Relaxed crystal structures

SiB2 (P6/mmm), relaxed in r2SCAN:
{"group": "P6/mmm", "cell": {"a": 2.965, "c": 3.52}, "sites": [["Si", "1a", 0, 0, 0], ["B", "2d", "1/3", "2/3", 0.5]]}
